Relaxed crystal structures

BaSr2UO6 (Pc), relaxed in HSE06:
{"group": "Pc", "cell": {"a": 6.11, "b": 6.268, "c": 10.641, "beta": 124.92}, "sites": [["Ba", "2a", 0, 0.2139, 0], ["Sr", "2a", 0.2584, 0.2455, 0.7486], ["Sr", "2a", 0.5194, 0.2998, 0.4936], ["U", "2a", 0.7606, 0.25, 0.2511], ["O", "2a", 0.0983, 0.2104, 0.4741], ["O", "2a", 0.4424, 0.3031, 0.0259], ["O", "2a", 0.5362, 0.0721, 0.3016], ["O", "2a", 0.6336, 0.4893, 0.815], ["O", "2a", 0.8653, 0.0245, 0.6848], ["O", "2a", 0.9825, 0.4402, 0.2063]]}

Ba4SrO5 (I4/m), relaxed in HSE06:
{"group": "I4/m", "cell": {"a": 8.633, "c": 5.463}, "sites": [["Sr", "2a", 0, 0, 0], ["Ba", "8h", 0.2025, 0.3979, 0], ["O", "2b", 0, 0, 0.5], ["O", "8h", 0.287, 0.0956, 0]]}

Ba3SrO4 (I4/mmm), relaxed in HSE06:
{"group": "I4/mmm", "cell": {"a": 5.441, "c": 10.904}, "sites": [["Sr", "2a", 0, 0, 0], ["Ba", "2b", 0, 0, 0.5], ["Ba", "4d", 0, 0.5, 0.25], ["O", "4c", 0, 0.5, 0], ["O", "4e", 0, 0, 0.2361]]}

Ba3SrO4 (R3m), relaxed in HSE06:
{"group": "R3m", "cell": {"a": 7.719, "c": 9.452}, "sites": [["Sr", "3a", 0, 0, 0.012], ["Ba", "9b", 0.4999, 0.5001, 0.0045], ["O", "9b", 0.507, 0.493, 0.4935], ["O", "3a", 0, 0, 0.5043]]}

Ba8SrO9 (I4/mmm), relaxed in HSE06:
{"group": "I4/mmm", "cell": {"a": 11.658, "c": 5.493}, "sites": [["Sr", "2a", 0, 0, 0], ["Ba", "8h", 0.3356, 0.3356, 0], ["Ba", "8i", 0.3312, 0, 0], ["O", "2b", 0, 0, 0.5], ["O", "8h", 0.1591, 0.1591, 0], ["O", "8j", 0.1685, 0.5, 0]]}

Ba4SrO5 (I4/mmm), relaxed in HSE06:
{"group": "I4/mmm", "cell": {"a": 3.863, "c": 27.367}, "sites": [["Sr", "2a", 0, 0, 0], ["Ba", "4e", 0, 0, 0.1992], ["Ba", "4e", 0, 0, 0.4037], ["O", "2b", 0, 0, 0.5], ["O", "4e", 0, 0, 0.0935], ["O", "4e", 0, 0, 0.299]]}

Ba5SrO6 (Cmmm), relaxed in HSE06:
{"group": "Cmmm", "cell": {"a": 5.472, "b": 16.459, "c": 5.473}, "sites": [["Sr", "2a", 0, 0, 0], ["Ba", "2c", 0.5, 0, 0.5], ["Ba", "4i", 0, 0.3359, 0], ["Ba", "4j", 0, 0.1644, 0.5], ["O", "2b", 0.5, 0, 0], ["O", "2d", 0, 0, 0.5], ["O", "4i", 0, 0.1559, 0], ["O", "4j", 0, 0.3328, 0.5]]}

Ba4SrO5 (Cmcm), relaxed in HSE06:
{"group": "Cmcm", "cell": {"a": 5.46, "b": 27.358, "c": 5.46}, "sites": [["Sr", "4c", 0, 0.1502, 0.25], ["Ba", "4c", 0, 0.3493, 0.25], ["Ba", "4c", 0, 0.5516, 0.25], ["Ba", "4c", 0, 0.75, 0.25], ["Ba", "4c", 0, 0.9484, 0.25], ["O", "4c", 0, 0.0563, 0.25], ["O", "4c", 0, 0.2433, 0.25], ["O", "4c", 0, 0.4487, 0.25], ["O", "4c", 0, 0.6505, 0.25], ["O", "4c", 0, 0.8509, 0.25]]}

BaO (P63/mmc), relaxed in HSE06:
{"group": "P6_3/mmc", "cell": {"a": 4.522, "c": 5.573}, "sites": [["Ba", "2c", "1/3", "2/3", 0.25], ["O", "2d", "1/3", "2/3", 0.75]]}
